Relaxed point defects in SiC (P3m1)

Each is one defect in a periodic cell, named by the atoms that it adds and removes. Nearby atoms may have rearranged, and its site needn't be the most stable one. Unless it was free, the lattice is the bulk crystal's, which may come from another functional.

One Si vacancy (90 C and 89 Si atoms, charge -1, atomic moments summing to 0.5 μB), loosely relaxed in r2SCAN:
179
Lattice="9.2344 0 0 4.6172 7.9972 0 0 0 25.1819" pbc="T T T"
Si 3.076 0.003 0.006
Si 6.156 0.002 0.006
Si 9.231 0.014 0.018
Si 4.624 2.67 -0.001
Si 7.702 2.659 0
Si 3.084 5.339 0
Si 6.155 5.333 0.007
Si 9.234 5.331 0.005
C 7.556 2.748 1.828
C 1.724 2.78 1.801
C 4.614 7.865 1.845
C 4.626 2.671 1.884
C 3.085 5.34 1.885
C 6.168 5.341 1.891
C 9.231 5.337 1.89
C 7.695 7.995 1.89
C 10.769 7.996 1.889
Si 3.083 1.766 2.531
Si 6.177 1.766 2.531
Si 7.703 4.439 2.527
Si 4.629 4.453 2.517
Si 10.768 4.463 2.531
Si 6.142 7.129 2.526
Si 9.235 7.112 2.523
Si 12.322 7.137 2.528
C 3.085 1.78 4.418
C 6.161 1.779 4.418
C 4.624 4.447 4.417
C 7.699 4.445 4.419
C 10.779 4.448 4.419
C 6.159 7.11 4.421
C 9.238 7.112 4.42
C 12.317 7.109 4.42
C 9.238 1.775 4.538
Si 3.073 0 5.035
Si 6.162 0.001 5.034
Si 9.235 0.022 5.014
Si 4.62 2.664 5.03
Si 7.717 2.652 5.013
Si 10.756 2.654 5.011
Si 3.079 5.334 5.031
Si 6.162 5.334 5.033
Si 9.235 5.327 5.034
C 1.548 2.669 6.93
C 4.617 2.666 6.927
C 7.684 2.67 6.932
C 3.08 5.328 6.929
C 6.155 5.328 6.93
C 9.234 5.329 6.929
C 4.617 7.981 6.935
C 7.695 7.995 6.929
C 10.773 7.995 6.928
Si 1.53 0.886 7.543
Si 4.615 0.886 7.549
Si 7.698 0.887 7.543
Si 9.231 3.544 7.543
Si 3.075 3.55 7.553
Si 6.153 3.55 7.555
Si 4.615 6.215 7.556
Si 7.691 6.215 7.55
Si 10.772 6.215 7.55
C 1.533 0.881 9.45
C 7.689 0.882 9.45
C 9.228 3.547 9.449
C 4.611 0.882 9.451
C 3.074 3.548 9.456
C 6.147 3.548 9.457
C 4.611 6.209 9.458
C 7.688 6.212 9.452
C 10.769 6.212 9.452
Si 1.536 2.661 10.064
Si 4.614 2.662 10.071
Si 7.692 2.662 10.064
Si 3.076 5.326 10.071
Si 6.153 5.326 10.071
Si 9.232 5.326 10.065
Si 4.614 7.992 10.064
Si 7.692 7.994 10.065
Si 10.772 7.994 10.065
C 0.001 -0.001 11.96
C 3.079 -0.001 11.96
C 6.157 -0.001 11.96
C 1.54 2.665 11.96
C 4.618 2.665 11.964
C 7.696 2.665 11.96
C 3.078 5.331 11.964
C 6.158 5.331 11.964
C 9.235 5.331 11.959
Si 3.081 1.779 12.588
Si 6.161 1.779 12.587
Si 9.238 1.779 12.586
Si 4.621 4.445 12.589
Si 7.7 4.444 12.588
Si 10.776 4.444 12.588
Si 6.16 7.111 12.587
Si 9.238 7.111 12.586
Si 12.316 7.111 12.587
C 3.087 1.784 14.485
C 6.166 1.784 14.485
C 9.243 1.784 14.484
C 7.705 4.45 14.485
C 10.782 4.45 14.485
C 4.626 4.45 14.487
C 6.165 7.116 14.485
C 9.244 7.116 14.484
C 12.322 7.116 14.485
Si 0.006 0.005 15.108
Si 3.085 0.005 15.108
Si 6.163 0.005 15.108
Si 1.545 2.67 15.108
Si 4.624 2.67 15.108
Si 7.702 2.67 15.108
Si 3.084 5.337 15.108
Si 6.163 5.337 15.108
Si 9.241 5.337 15.108
C 0.005 0.005 16.996
C 3.083 0.004 16.996
C 6.161 0.004 16.996
C 1.544 2.67 16.996
C 4.622 2.67 16.996
C 7.701 2.67 16.996
C 3.083 5.336 16.996
C 6.161 5.336 16.996
C 9.239 5.335 16.996
Si 1.541 0.891 17.624
Si 4.62 0.89 17.623
Si 7.698 0.891 17.624
Si 3.08 3.556 17.623
Si 6.159 3.556 17.623
Si 9.237 3.556 17.623
Si 4.62 6.223 17.623
Si 7.698 6.222 17.623
Si 10.776 6.222 17.623
C 1.538 0.888 19.509
C 4.616 0.888 19.508
C 7.694 0.888 19.508
C 3.078 3.554 19.507
C 6.156 3.554 19.507
C 9.234 3.554 19.508
C 4.617 6.221 19.507
C 7.695 6.22 19.508
C 10.772 6.22 19.507
Si 3.076 1.775 20.145
Si 6.153 1.775 20.145
Si 9.231 1.775 20.145
Si 4.615 4.442 20.142
Si 7.693 4.442 20.144
Si 10.771 4.441 20.144
Si 6.154 7.107 20.145
Si 9.232 7.107 20.146
Si 12.309 7.106 20.145
C 3.071 1.772 22.033
C 6.149 1.772 22.033
C 9.226 1.771 22.035
C 4.613 4.44 22.024
C 7.689 4.439 22.032
C 10.766 4.438 22.032
C 6.151 7.104 22.034
C 9.227 7.104 22.036
C 12.305 7.103 22.033
Si 1.534 0.886 22.669
Si 4.613 0.887 22.668
Si 7.69 0.885 22.668
Si 3.078 3.555 22.657
Si 6.151 3.554 22.662
Si 9.23 3.552 22.665
Si 4.614 6.217 22.666
Si 7.691 6.217 22.669
Si 10.77 6.217 22.668
C 1.537 0.886 24.547
C 7.688 0.886 24.546
C 3.093 3.564 24.531
C 6.155 3.558 24.536
C 9.23 3.556 24.544
C 4.619 6.219 24.54
C 4.614 0.888 24.55
C 7.694 6.22 24.552
C 10.769 6.219 24.551
Si 1.542 2.67 25.155

One interstitial C atom (91 C and 90 Si atoms, charge +2), loosely relaxed in r2SCAN:
181
Lattice="9.2344 0 0 4.6172 7.9972 0 0 0 25.1819" pbc="T T T"
C 1.556 2.662 1.874
C 4.634 2.662 1.873
C 7.713 2.662 1.875
C 3.095 5.328 1.875
C 6.173 5.328 1.874
C 9.251 5.327 1.875
C 4.634 7.994 1.875
C 7.713 7.993 1.873
C 10.79 7.994 1.87
Si 3.099 1.775 2.49
Si 6.177 1.774 2.489
Si 9.255 1.776 2.492
Si 4.637 4.441 2.492
Si 7.714 4.441 2.494
Si 10.793 4.44 2.493
Si 6.177 7.106 2.492
Si 9.255 7.106 2.49
Si 12.331 7.108 2.489
C 3.105 1.775 4.394
C 6.185 1.775 4.389
C 9.26 1.777 4.396
C 4.642 4.443 4.393
C 7.72 4.443 4.396
C 10.799 4.442 4.396
C 6.181 7.108 4.393
C 9.263 7.107 4.39
C 12.336 7.111 4.387
Si 1.563 2.661 4.994
Si 4.646 2.66 4.99
Si 7.717 2.663 4.998
Si 3.101 5.334 4.991
Si 6.177 5.329 5.003
Si 9.256 5.329 4.999
Si 4.636 7.991 4.993
Si 7.723 7.989 4.991
Si 10.796 7.994 5
C 1.566 2.655 6.916
C 4.653 2.653 6.889
C 7.715 2.656 6.9
C 3.1 5.338 6.889
C 6.175 5.324 6.907
C 9.256 5.326 6.901
C 4.629 7.983 6.892
C 7.726 7.979 6.891
C 10.796 7.99 6.904
Si 1.559 0.841 7.463
Si 4.639 0.877 7.513
Si 7.713 0.879 7.519
Si 6.18 3.546 7.519
Si 3.131 3.564 7.458
Si 9.238 3.553 7.492
Si 4.636 6.211 7.524
Si 7.713 6.203 7.518
Si 10.792 6.213 7.517
C 1.557 0.812 9.37
C 4.63 0.874 9.428
C 7.709 0.876 9.433
C 6.188 3.541 9.432
C 9.263 3.532 9.419
C 3.149 3.572 9.359
C 4.628 6.209 9.443
C 7.714 6.187 9.428
C 10.786 6.208 9.43
Si 1.616 2.625 9.676
Si 7.718 2.646 10.045
Si 4.658 2.654 10.025
Si 3.087 5.33 10.039
Si 9.26 5.319 10.038
Si 4.622 7.988 10.043
Si 7.726 7.959 10.022
Si 10.789 7.987 10.047
Si 6.169 5.319 10.054
C 1.98 2.409 11.496
C 4.666 2.674 11.935
C 9.207 5.354 11.944
C 7.708 7.944 11.932
C 0.01 0.016 11.958
C 7.668 2.677 11.951
C 3.072 5.319 11.953
C 6.147 5.335 11.955
C 10.784 7.994 11.952
C 10.375 2.899 12.325
Si 3.309 1.649 12.616
Si 6.166 1.775 12.599
Si 4.623 4.445 12.607
Si 7.676 4.455 12.609
Si 6.156 7.103 12.61
Si 9.25 7.114 12.6
Si 12.325 7.108 12.597
Si 9.013 1.695 12.733
Si 10.742 4.688 12.722
C 3.079 1.784 14.458
C 6.158 1.786 14.487
C 7.702 4.45 14.496
C 4.62 4.451 14.492
C 6.159 7.116 14.494
C 9.238 7.12 14.485
C 12.321 7.114 14.49
C 9.208 1.764 14.561
C 10.777 4.487 14.55
Si 6.16 0.005 15.134
Si 4.622 2.679 15.134
Si 10.769 2.672 15.133
Si 6.157 5.336 15.136
Si 7.692 7.994 15.135
Si 7.672 2.682 15.165
Si 3.101 5.35 15.161
Si 9.215 5.353 15.162
Si 4.618 7.977 15.165
C 3.078 0.005 17.003
C 6.158 0.003 17.005
C 1.541 2.668 16.999
C 4.615 2.668 17.002
C 7.689 2.671 17.024
C 3.084 5.337 17.022
C 6.155 5.335 17.01
C 9.23 5.339 17.021
C 4.618 7.992 17.024
Si 1.538 0.888 17.648
Si 4.616 0.889 17.643
Si 3.077 3.554 17.647
Si 9.231 3.555 17.649
Si 7.692 0.887 17.652
Si 6.149 3.557 17.653
Si 4.619 6.218 17.663
Si 7.688 6.223 17.652
Si 10.773 6.223 17.651
C 1.537 0.886 19.518
C 4.615 0.885 19.515
C 7.692 0.884 19.522
C 3.075 3.55 19.518
C 9.233 3.55 19.518
C 6.151 3.551 19.522
C 4.616 6.215 19.529
C 7.691 6.218 19.521
C 10.771 6.217 19.521
Si 3.074 1.771 20.154
Si 6.151 1.77 20.157
Si 9.23 1.771 20.157
Si 4.611 4.436 20.16
Si 7.69 4.437 20.156
Si 10.769 4.437 20.156
Si 6.152 7.104 20.16
Si 9.23 7.104 20.156
Si 12.308 7.102 20.159
C 3.074 1.766 22.038
C 6.152 1.766 22.04
C 9.231 1.766 22.04
C 4.613 4.431 22.042
C 7.691 4.432 22.04
C 10.77 4.432 22.039
C 6.153 7.098 22.042
C 9.231 7.098 22.039
C 12.309 7.097 22.042
Si 1.539 0.88 22.663
Si 4.616 0.88 22.662
Si 7.695 0.88 22.664
Si 3.078 3.545 22.663
Si 6.155 3.545 22.664
Si 9.234 3.545 22.663
Si 4.617 6.211 22.665
Si 7.695 6.212 22.663
Si 10.773 6.211 22.663
C 1.545 0.882 24.547
C 4.624 0.881 24.545
C 7.702 0.881 24.547
C 3.084 3.547 24.546
C 6.163 3.547 24.547
C 9.241 3.547 24.547
C 4.623 6.213 24.548
C 7.702 6.212 24.547
C 10.78 6.212 24.547
Si 1.549 2.661 25.166
Si 4.627 2.66 25.164
Si 7.705 2.66 25.167
Si 3.088 5.326 25.167
Si 6.166 5.326 25.167
Si 9.244 5.326 25.167
Si 4.627 7.992 25.167
Si 7.705 7.992 25.164
Si 10.783 7.992 25.164

One interstitial C atom (91 C and 90 Si atoms, charge +4), loosely relaxed in r2SCAN:
181
Lattice="9.2344 0 0 4.6172 7.9972 0 0 0 25.1819" pbc="T T T"
Si 1.537 2.662 0.012
Si 4.614 2.659 0.009
Si 7.694 2.66 0.009
Si 3.076 5.327 0.012
Si 6.154 5.325 0.008
Si 9.232 5.327 0.012
Si 4.615 7.991 0.011
Si 7.694 7.991 0.011
Si 10.771 7.991 0.012
C 0.003 0.003 1.887
C 3.082 0.003 1.888
C 6.16 0.003 1.888
C 1.543 2.669 1.888
C 4.621 2.668 1.886
C 7.698 2.668 1.886
C 3.081 5.335 1.888
C 6.159 5.333 1.885
C 9.238 5.335 1.888
Si 3.082 1.782 2.516
Si 6.16 1.782 2.516
Si 9.238 1.782 2.515
Si 4.621 4.447 2.516
Si 7.699 4.447 2.515
Si 10.777 4.448 2.516
Si 6.16 7.113 2.514
Si 9.239 7.114 2.517
Si 12.316 7.114 2.517
C 3.088 1.789 4.409
C 6.165 1.789 4.409
C 9.243 1.789 4.408
C 4.626 4.455 4.408
C 7.704 4.455 4.408
C 10.782 4.455 4.408
C 6.165 7.12 4.407
C 9.244 7.121 4.41
C 12.321 7.121 4.41
Si 0.007 0.011 5.017
Si 3.085 0.011 5.018
Si 6.164 0.011 5.019
Si 1.546 2.677 5.018
Si 4.625 2.677 5.019
Si 7.703 2.677 5.018
Si 3.085 5.342 5.019
Si 6.163 5.343 5.018
Si 9.242 5.342 5.019
C 3.082 0.012 6.917
C 6.16 0.012 6.919
C 9.237 0.012 6.917
C 4.621 2.678 6.919
C 7.698 2.678 6.917
C 10.777 2.678 6.916
C 6.16 5.344 6.917
C 9.238 5.343 6.916
C 12.316 5.343 6.916
Si 1.54 0.901 7.519
Si 4.619 0.9 7.522
Si 7.696 0.901 7.521
Si 3.079 3.565 7.525
Si 6.158 3.566 7.523
Si 9.236 3.565 7.525
Si 4.617 6.23 7.52
Si 7.698 6.23 7.52
Si 10.774 6.229 7.526
C 1.536 0.901 9.439
C 4.616 0.904 9.44
C 7.689 0.905 9.441
C 3.075 3.564 9.436
C 6.154 3.566 9.442
C 9.231 3.564 9.436
C 4.612 6.231 9.44
C 7.695 6.231 9.44
C 10.77 6.229 9.438
Si 3.084 0.018 9.999
Si 6.156 0.01 10.029
Si 9.228 0.018 9.999
Si 4.615 2.685 10.035
Si 7.697 2.685 10.035
Si 10.773 2.686 10.03
Si 6.157 5.344 10.007
Si 9.239 5.339 10.032
Si 12.308 5.34 10.032
C 6.157 0.021 11.939
C 4.624 2.69 11.945
C 7.692 2.689 11.946
C 10.775 2.687 11.944
C 9.238 5.341 11.948
C 12.314 5.342 11.948
C 3.09 0.027 11.965
C 9.225 0.028 11.966
C 6.159 5.353 11.976
Si 6.16 7.141 12.304
Si 3.084 1.827 12.542
Si 9.236 1.827 12.544
Si 9.26 7.11 12.535
Si 12.294 7.11 12.535
Si 6.16 1.799 12.555
Si 4.611 4.461 12.566
Si 7.712 4.46 12.566
Si 10.779 4.46 12.564
C 3.092 1.822 14.457
C 6.164 1.795 14.472
C 9.235 1.816 14.461
C 4.626 4.467 14.478
C 7.704 4.464 14.479
C 10.781 4.453 14.483
C 9.28 7.1 14.452
C 12.282 7.101 14.452
C 6.163 7.173 14.871
Si 3.215 0.068 14.956
Si 9.108 0.064 14.959
Si 6.16 0.023 15.08
Si 4.633 2.684 15.089
Si 7.689 2.684 15.09
Si 10.777 2.684 15.099
Si 3.079 5.328 15.104
Si 9.244 5.328 15.104
Si 6.163 5.239 15.156
C 6.164 7.678 16.263
C 4.83 7.928 16.92
C 7.486 7.943 16.916
C 4.59 2.64 16.983
C 7.721 2.641 16.985
C 10.774 2.716 17.001
C 6.156 5.223 17.034
C 9.234 5.344 16.993
C 12.317 5.347 16.994
C 10.774 7.988 16.982
Si 4.653 0.92 17.662
Si 7.653 0.923 17.662
Si 6.153 3.474 17.671
Si 3.083 3.573 17.655
Si 9.225 3.571 17.656
Si 4.628 6.102 17.686
Si 7.685 6.093 17.688
Si 10.774 6.209 17.657
Si 1.536 1.077 17.808
C 4.588 0.856 19.5
C 7.716 0.854 19.5
C 3.075 3.545 19.519
C 6.152 3.513 19.528
C 9.227 3.544 19.52
C 4.62 6.204 19.525
C 7.685 6.206 19.525
C 10.769 6.206 19.517
C 1.534 0.888 19.593
Si 6.15 1.745 20.17
Si 3.084 1.783 20.205
Si 9.214 1.782 20.205
Si 4.614 4.412 20.184
Si 7.684 4.411 20.185
Si 10.766 4.43 20.181
Si 6.149 7.081 20.194
Si 9.23 7.077 20.18
Si 12.305 7.076 20.178
C 6.146 1.746 22.038
C 4.609 4.426 22.049
C 7.683 4.426 22.049
C 10.762 4.426 22.049
C 9.222 7.089 22.046
C 12.305 7.09 22.044
C 3.073 1.763 22.061
C 9.219 1.763 22.06
C 6.146 7.092 22.053
Si 1.531 0.875 22.697
Si 4.61 0.867 22.695
Si 7.687 0.867 22.695
Si 3.07 3.545 22.696
Si 6.148 3.536 22.686
Si 9.226 3.545 22.697
Si 4.61 6.205 22.693
Si 7.687 6.205 22.694
Si 10.766 6.205 22.691
C 1.535 0.882 24.561
C 4.614 0.879 24.56
C 7.69 0.879 24.56
C 3.075 3.548 24.561
C 6.152 3.542 24.554
C 9.23 3.548 24.562
C 4.613 6.212 24.559
C 7.691 6.212 24.56
C 10.769 6.212 24.559

One interstitial C atom (91 C and 90 Si atoms, charge -2), loosely relaxed in r2SCAN:
181
Lattice="9.2344 0 0 4.6172 7.9972 0 0 0 25.1819" pbc="T T T"
Si 3.066 0.001 0
Si 4.603 2.645 0.002
Si 6.135 5.328 0.005
Si 9.21 5.311 0.009
Si 12.291 5.306 0.002
Si 10.763 7.98 0.007
C 10.347 2.845 1.61
C 0.002 0 1.874
C 4.698 2.633 1.866
C 7.616 2.678 1.863
C 3.073 5.315 1.868
C 6.133 5.34 1.892
C 9.203 5.359 1.895
C 7.727 7.973 1.874
C 10.78 7.977 1.893
Si 6.182 1.772 2.514
Si 9.144 1.802 2.457
Si 4.593 4.403 2.522
Si 10.766 4.432 2.524
Si 7.684 4.451 2.512
Si 6.168 7.132 2.521
Si 9.24 7.08 2.524
Si 12.329 7.087 2.509
Si 3.375 1.634 2.682
C 2.002 2.617 2.753
C 6.205 1.775 4.418
C 9.198 1.774 4.368
C 4.625 4.426 4.427
C 7.704 4.448 4.421
C 6.185 7.123 4.425
C 9.258 7.094 4.422
C 12.345 7.107 4.408
C 10.758 4.544 4.454
C 3.288 1.67 4.576
Si 1.627 2.651 4.652
Si 0.014 0.024 5.013
Si 7.724 2.663 5.033
Si 6.162 5.331 5.027
Si 12.306 5.331 5.033
Si 10.797 7.99 5.023
Si 4.695 2.649 5.098
Si 9.245 5.335 5.059
Si 7.748 7.956 5.099
C 1.566 2.653 6.871
C 7.714 2.666 6.934
C 3.095 5.328 6.933
C 6.168 5.328 6.934
C 4.633 7.996 6.919
C 10.789 7.989 6.926
C 4.661 2.671 6.978
C 9.234 5.326 6.953
C 7.713 7.963 6.978
Si 1.554 0.907 7.522
Si 7.711 0.885 7.539
Si 3.072 3.532 7.52
Si 9.281 3.526 7.518
Si 4.627 6.216 7.544
Si 10.782 6.206 7.543
Si 4.631 0.879 7.555
Si 6.182 3.554 7.569
Si 7.701 6.199 7.577
C 1.543 0.876 9.448
C 7.7 0.877 9.449
C 3.083 3.542 9.446
C 9.243 3.539 9.446
C 4.624 0.874 9.459
C 6.168 3.548 9.468
C 4.623 6.209 9.453
C 7.696 6.201 9.473
C 10.777 6.208 9.452
Si 1.548 2.655 10.053
Si 4.624 2.659 10.057
Si 7.71 2.658 10.06
Si 3.085 5.318 10.055
Si 6.162 5.323 10.074
Si 9.242 5.314 10.06
Si 4.627 7.99 10.057
Si 7.698 7.987 10.06
Si 10.782 7.986 10.061
C 1.545 2.657 11.957
C 4.622 2.658 11.958
C 7.703 2.657 11.959
C 3.083 5.323 11.957
C 6.159 5.324 11.967
C 9.241 5.322 11.959
C 4.622 7.99 11.958
C 7.7 7.99 11.959
C 10.78 7.989 11.958
Si 3.085 1.772 12.58
Si 6.164 1.772 12.579
Si 9.243 1.771 12.58
Si 4.622 4.436 12.582
Si 7.703 4.437 12.582
Si 10.781 4.436 12.58
Si 6.163 7.104 12.582
Si 9.241 7.102 12.579
Si 12.32 7.102 12.58
C 3.084 1.775 14.478
C 6.162 1.774 14.478
C 9.241 1.774 14.479
C 4.622 4.44 14.48
C 7.702 4.44 14.48
C 10.78 4.44 14.479
C 6.162 7.107 14.48
C 9.241 7.106 14.478
C 12.319 7.105 14.479
Si 1.542 2.66 15.099
Si 4.619 2.66 15.098
Si 7.698 2.66 15.099
Si 3.08 5.326 15.1
Si 6.158 5.326 15.099
Si 9.238 5.326 15.098
Si 4.619 7.992 15.1
Si 7.698 7.993 15.098
Si 10.776 7.992 15.099
C 1.534 2.657 16.985
C 4.611 2.656 16.984
C 7.69 2.657 16.986
C 3.072 5.323 16.986
C 6.151 5.324 16.985
C 9.23 5.323 16.985
C 4.612 7.989 16.986
C 7.691 7.99 16.984
C 10.769 7.989 16.985
Si 1.531 0.878 17.614
Si 4.609 0.877 17.615
Si 7.686 0.877 17.615
Si 3.069 3.543 17.614
Si 6.146 3.542 17.612
Si 9.226 3.544 17.614
Si 4.607 6.209 17.614
Si 7.688 6.211 17.611
Si 10.765 6.209 17.615
C 1.524 0.874 19.494
C 4.603 0.873 19.496
C 7.678 0.873 19.496
C 3.061 3.539 19.493
C 6.137 3.539 19.49
C 9.217 3.541 19.494
C 4.599 6.206 19.493
C 7.681 6.209 19.488
C 10.757 6.206 19.496
Si 3.061 1.76 20.135
Si 6.138 1.761 20.139
Si 9.214 1.759 20.134
Si 4.597 4.427 20.134
Si 7.669 4.431 20.125
Si 10.755 4.427 20.136
Si 6.137 7.088 20.132
Si 9.215 7.091 20.14
Si 12.293 7.092 20.141
C 3.056 1.753 22.016
C 6.132 1.759 22.024
C 9.208 1.756 22.012
C 4.588 4.425 22.013
C 7.653 4.433 21.995
C 10.746 4.42 22.017
C 6.129 7.082 22.008
C 9.209 7.087 22.025
C 12.285 7.088 22.027
Si 1.519 0.861 22.644
Si 9.185 3.549 22.625
Si 4.597 0.87 22.664
Si 7.674 0.873 22.665
Si 3.06 3.534 22.656
Si 6.128 3.545 22.658
Si 4.595 6.201 22.662
Si 7.667 6.203 22.664
Si 10.748 6.198 22.668
C 1.526 0.867 24.503
C 4.606 0.87 24.54
C 7.677 0.877 24.544
C 3.062 3.53 24.528
C 6.122 3.551 24.53
C 9.161 3.564 24.462
C 4.593 6.207 24.537
C 7.67 6.214 24.541
C 10.752 6.199 24.546
Si 10.697 2.673 25.078
Si 7.665 2.668 25.171
Si 13.846 7.994 25.175

One interstitial C atom (91 C and 90 Si atoms, charge +1, atomic moments summing to 0.5 μB), loosely relaxed in r2SCAN:
181
Lattice="9.2344 0 0 4.6172 7.9972 0 0 0 25.1819" pbc="T T T"
C 1.554 2.655 1.872
C 4.631 2.655 1.872
C 7.71 2.655 1.871
C 3.092 5.32 1.87
C 6.17 5.321 1.87
C 9.248 5.319 1.871
C 4.631 7.987 1.871
C 7.71 7.986 1.872
C 10.787 7.987 1.867
Si 3.095 1.767 2.496
Si 6.174 1.767 2.494
Si 9.251 1.768 2.496
Si 4.635 4.434 2.496
Si 7.711 4.434 2.497
Si 10.79 4.432 2.496
Si 6.173 7.098 2.495
Si 9.253 7.098 2.492
Si 12.327 7.099 2.49
C 3.103 1.763 4.393
C 6.181 1.763 4.389
C 9.256 1.764 4.393
C 4.639 4.432 4.392
C 7.717 4.432 4.395
C 10.796 4.429 4.392
C 6.178 7.097 4.391
C 9.261 7.094 4.386
C 12.33 7.097 4.381
Si 1.559 2.648 5.002
Si 4.642 2.649 5.002
Si 7.714 2.65 5.007
Si 3.097 5.322 5
Si 6.174 5.318 5.01
Si 9.255 5.316 5.007
Si 4.628 7.977 4.997
Si 7.722 7.975 4.998
Si 10.793 7.981 5.008
C 1.563 2.634 6.903
C 4.647 2.641 6.892
C 7.714 2.643 6.901
C 3.094 5.318 6.891
C 6.172 5.314 6.906
C 9.257 5.306 6.903
C 4.621 7.966 6.883
C 7.727 7.962 6.885
C 10.791 7.975 6.906
Si 1.555 0.82 7.466
Si 4.634 0.864 7.523
Si 7.709 0.865 7.526
Si 3.117 3.542 7.481
Si 6.177 3.536 7.526
Si 9.244 3.53 7.512
Si 4.628 6.195 7.531
Si 7.715 6.187 7.528
Si 10.789 6.196 7.53
C 1.555 0.77 9.336
C 4.629 0.864 9.432
C 7.704 0.864 9.433
C 3.13 3.541 9.371
C 6.183 3.536 9.426
C 9.266 3.505 9.431
C 4.617 6.189 9.445
C 7.72 6.17 9.433
C 10.785 6.194 9.437
Si 1.605 2.559 9.756
Si 4.656 2.649 10.039
Si 7.721 7.948 10.029
Si 4.623 7.974 10.042
Si 7.709 2.64 10.054
Si 3.079 5.301 10.056
Si 6.168 5.313 10.059
Si 9.266 5.295 10.058
Si 10.787 7.976 10.057
C 1.993 2.401 11.521
C 4.699 2.682 11.938
C 7.635 2.684 11.947
C 7.719 7.958 11.935
C 9.24 0.029 11.952
C 3.072 5.313 11.968
C 6.151 5.351 11.957
C 9.22 5.352 11.959
C 10.784 7.993 11.959
C 10.357 2.913 12.371
Si 3.304 1.701 12.583
Si 6.167 1.782 12.594
Si 4.632 4.45 12.604
Si 7.68 4.46 12.604
Si 6.161 7.128 12.6
Si 9.248 7.113 12.597
Si 12.328 7.111 12.594
Si 9.016 1.745 12.694
Si 10.748 4.647 12.76
C 3.086 1.809 14.45
C 6.159 1.798 14.489
C 9.205 1.782 14.549
C 4.624 4.468 14.495
C 7.706 4.464 14.498
C 6.162 7.136 14.491
C 9.238 7.139 14.489
C 12.326 7.132 14.491
C 10.782 4.534 14.594
Si 0.003 0.004 15.15
Si 3.078 0.024 15.118
Si 6.163 0.021 15.125
Si 4.623 2.692 15.124
Si 10.77 2.7 15.104
Si 6.162 5.353 15.126
Si 7.677 2.692 15.152
Si 3.103 5.373 15.167
Si 9.22 5.376 15.164
C 0.005 0.01 17.021
C 3.081 0.022 16.999
C 6.162 0.014 17.004
C 4.619 2.681 17.002
C 7.692 2.684 17.021
C 10.779 2.681 16.993
C 3.093 5.355 17.031
C 6.16 5.351 17.009
C 9.229 5.358 17.028
Si 1.541 0.905 17.635
Si 4.619 0.902 17.633
Si 7.696 0.899 17.641
Si 3.08 3.568 17.635
Si 6.153 3.571 17.64
Si 9.234 3.57 17.635
Si 7.691 6.24 17.644
Si 10.776 6.236 17.646
Si 4.625 6.234 17.656
C 1.541 0.896 19.515
C 4.618 0.894 19.513
C 7.696 0.894 19.519
C 3.078 3.559 19.515
C 6.154 3.561 19.517
C 9.236 3.559 19.514
C 4.622 6.226 19.528
C 7.693 6.231 19.52
C 10.775 6.227 19.522
Si 3.077 1.78 20.148
Si 6.155 1.78 20.147
Si 9.234 1.78 20.149
Si 7.694 4.447 20.146
Si 10.773 4.445 20.148
Si 9.233 7.112 20.149
Si 4.615 4.445 20.151
Si 6.155 7.114 20.155
Si 12.312 7.112 20.153
C 3.076 1.77 22.036
C 6.154 1.77 22.035
C 9.232 1.77 22.037
C 4.614 4.436 22.038
C 7.693 4.436 22.034
C 10.771 4.436 22.036
C 6.154 7.104 22.04
C 9.232 7.102 22.037
C 12.31 7.102 22.039
Si 1.54 0.884 22.661
Si 4.618 0.883 22.659
Si 7.696 0.884 22.659
Si 3.079 3.549 22.659
Si 6.157 3.549 22.658
Si 9.235 3.549 22.658
Si 4.618 6.215 22.66
Si 7.696 6.215 22.659
Si 10.774 6.215 22.66
C 1.545 0.88 24.545
C 4.622 0.88 24.543
C 7.701 0.88 24.544
C 3.083 3.545 24.544
C 6.162 3.545 24.543
C 9.24 3.545 24.543
C 4.623 6.211 24.544
C 7.701 6.211 24.544
C 10.779 6.21 24.544
Si 1.548 2.658 25.166
Si 4.626 2.658 25.166
Si 7.704 2.659 25.166
Si 3.087 5.323 25.165
Si 6.166 5.323 25.165
Si 9.243 5.323 25.166
Si 4.626 7.99 25.166
Si 7.704 7.989 25.166
Si 10.782 7.99 25.163
